Relaxed structures from a DFT study of these cases:
- the reaction O-H* + Hf(NMe2)4 → O-Hf(NMe2)3* + HNMe2 (Hf(NMe2)4 = tetrakis(dimethylamido)hafnium) at a full inhibitor layer of acetic acid (bound by AcOH + OH* → C2H3O2* + H2O; 4.5 per nm²), less one molecule per cell, on hydroxylated monoclinic ZrO2(-111), with 4.5 bridging OH per nm²
- tetrakis(dimethylamido)hafnium adsorbed on a full inhibitor layer of acetic acid (bound by AcOH + OH* → C2H3O2* + H2O; 4.5 per nm²), less one molecule per cell, on hydroxylated monoclinic ZrO2(-111), with 4.5 bridging OH per nm²
- the reaction [C2H3O2]* + Hf(NMe2)4 → NMe2* + [C2H3O2]Hf(NMe2)3* (Hf(NMe2)4 = tetrakis(dimethylamido)hafnium) at a full inhibitor layer of acetic acid (bound by AcOH + OH* → C2H3O2* + H2O; 4.5 per nm²), less one molecule per cell, on hydroxylated monoclinic ZrO2(-111), with 4.5 bridging OH per nm²
- the reaction [C2H3O2]* + Hf(NMe2)4 → NMe2* + [C2H3O2]Hf(NMe2)3* (Hf(NMe2)4 = tetrakis(dimethylamido)hafnium) at a full inhibitor layer of acetic acid (bound by AcOH + OH* → C2H3O2* + H2O; 4.5 per nm²) on hydroxylated monoclinic ZrO2(-111), with 4.5 bridging OH per nm²
- tetrakis(dimethylamido)hafnium adsorbed on a full inhibitor layer of acetic acid (bound by AcOH + OH* → C2H3O2* + H2O; 4.5 per nm²) on hydroxylated monoclinic ZrO2(-111), with 4.5 bridging OH per nm²

They can include metastable forms and reference structures, such as a clean host or a free molecule. Learned potentials proposed many of the starting structures, and made any amorphous part.

A slab (C18H46HfN4O83Zr36), relaxed in r2SCAN+rVV10 with the first 45 atoms held:
188
Lattice="11.9703 0 0 -4.9808 11.1149 0 0 0 30" pbc="T T F"
H 0.136 2.003 6.001
H 6.455 5.707 6.001
H 0.808 9.414 6
H 7.439 2.711 6.131
H 1.79 6.416 6.131
H -3.862 10.115 6.135
O -0.314 2.757 6.399
O 6.005 6.461 6.4
O 0.357 10.167 6.4
O 7.946 3.331 6.665
O 2.297 7.037 6.664
O -3.355 10.739 6.665
O 10.665 0.424 7.316
O 5.014 4.129 7.315
O -0.636 7.834 7.316
O 4.149 0.677 7.63
O 8.146 0.699 7.563
Zr 9.684 2.355 7.648
O -1.501 4.382 7.631
O 2.496 4.404 7.561
Zr 4.033 6.059 7.648
O -3.155 8.109 7.562
O 4.819 8.087 7.63
Zr -1.617 9.764 7.648
Zr 3.741 2.632 8.046
Zr -1.91 6.337 8.046
Zr 4.411 10.042 8.046
Zr 6.226 0.108 8.101
Zr 0.575 3.813 8.1
Zr 6.894 7.518 8.101
O 1.751 2.014 8.175
O 8.07 5.719 8.178
O 2.42 9.424 8.178
Zr 0.501 0.4 8.405
Zr 6.821 4.106 8.405
Zr 1.17 7.811 8.405
O 5.89 2.14 8.743
O 0.24 5.845 8.743
O 6.559 9.55 8.743
O -0.659 2.231 9.026
O 5.661 5.936 9.027
O 0.01 9.641 9.027
O 8.57 3.07 9.241
O 2.919 6.775 9.241
O -2.731 10.48 9.241
O 3.793 2.98 9.987
O -1.846 6.716 9.979
O 4.454 10.413 9.989
O 6.678 0.185 10.332
O 1.028 3.886 10.313
O 7.335 7.602 10.311
O 0.246 0.322 10.534
O 6.561 4.01 10.539
O 0.916 7.727 10.55
Zr 5.557 2.03 10.853
Zr -0.085 5.739 10.857
Zr 6.2 9.457 10.871
O 4.262 0.453 11.09
O -1.394 4.172 11.063
Zr 6.049 6.033 11.148
O 4.911 7.878 11.084
Zr -0.276 2.328 11.162
Zr 8.623 3.553 11.247
Zr 0.401 9.748 11.202
Zr 2.962 7.232 11.273
Zr -2.672 10.946 11.254
O 9.736 1.75 11.395
O 4.08 5.428 11.371
O -1.549 9.138 11.418
Zr -2.878 7.568 11.545
Zr 8.449 0.159 11.603
Zr 2.78 3.873 11.57
O 8.132 5.57 11.845
O 1.805 1.841 11.875
O 2.463 9.263 11.901
O 7.309 1.994 12.103
O 1.634 5.684 12.114
O -3.985 9.421 12.062
O 4.546 2.927 12.436
O -1.11 6.637 12.43
O 5.235 10.42 12.433
O -0.207 2.746 13.203
O 6.083 6.387 13.152
O 0.438 10.139 13.284
O 8.95 3.651 13.453
O 3.268 7.288 13.452
O -2.332 11.028 13.497
O 2.444 3.741 13.644
O -3.201 7.471 13.628
O 8.071 0.029 13.701
Zr 1.546 1.748 13.976
Zr 7.815 5.462 13.996
Zr 2.202 9.102 14.007
Zr 7.7 2.043 14.289
O 6.548 3.859 14.257
O 0.868 7.578 14.315
O 6.365 8.826 14.323
Zr -3.643 9.432 14.281
O 0.292 0.179 14.375
Zr 4.553 3.304 14.391
Zr 2.054 5.707 14.417
Zr -1.125 7.029 14.374
Zr 5.237 10.709 14.467
O 5.755 1.454 14.69
Zr -1.343 3.62 14.713
O 0.053 5.194 14.68
Zr 5.036 7.282 14.712
O 9.747 1.6 14.825
O 4.131 5.267 14.852
Zr -0.646 11.017 14.856
O -1.629 9.023 15.005
O 3.975 9.133 15.044
O 3.295 1.75 15.112
O -2.381 5.506 15.083
O 6.82 6.363 15.641
O 0.557 2.722 15.779
O 1.291 10.055 15.871
O 2.469 6.915 16.244
O 7.941 2.794 16.33
O 2.018 4.312 16.347
H 7.281 6.822 16.348
O -4.129 9.252 16.441
H 1.732 0.334 16.616
C 1.136 3.496 16.647
O 5.924 10.411 16.61
O 10.014 3.432 16.817
H 5.413 2.766 16.888
O 4.574 7.124 16.916
C 1.808 10.579 16.935
H 3.664 9.53 17.035
C 3.363 6.873 17.145
C 6.831 9.687 17.087
C 8.881 2.992 17.151
N -1.253 10.943 17.282
O 6.376 0.558 17.369
H -2.083 8.974 17.409
C 2.407 0.467 17.466
H 4.281 4.024 17.484
H 2.542 1.546 17.585
H -0.33 9.057 17.566
C 5.202 3.466 17.706
H 6.029 4.188 17.708
C 2.86 9.849 17.692
C -1.264 9.568 17.817
C 0.659 3.421 18.061
H 2.395 8.955 18.106
H -0.149 4.149 18.161
H 0.248 2.442 18.297
H 1.898 0.086 18.358
C 2.949 6.503 18.537
C 6.71 9.267 18.526
H 3.218 10.469 18.509
C 8.651 2.667 18.596
H 2.99 5.413 18.595
H 6.053 8.392 18.55
H 1.46 3.697 18.739
H 1.919 6.8 18.729
H 9.067 1.67 18.77
H 7.587 2.635 18.827
H 7.678 8.993 18.943
H -1.387 9.56 18.92
Hf 4.869 0.702 18.974
N 5.115 2.725 18.956
H 6.243 10.055 19.115
H 9.187 3.366 19.236
H 3.628 6.919 19.279
H 0.667 8.71 19.793
H 2.643 2.64 19.943
C 5.155 3.602 20.105
H 4.38 4.38 20.058
H 6.122 4.125 20.185
N 1.106 10.72 20.21
H 1.368 1.452 20.274
N 3.369 0.743 20.42
H 2.293 8.985 20.437
C 1.243 9.316 20.495
C 2.381 1.783 20.563
H 6.716 1.465 20.976
H 4.992 3.036 21.024
H 7.899 0.169 21.155
C 6.82 0.394 21.177
H -2.883 10.325 21.152
H -1.145 10.011 21.31
C -1.903 10.793 21.354
H 0.895 9.066 21.512
H 2.312 2.13 21.607
H 6.469 0.215 22.207
H 3.036 0.049 22.391
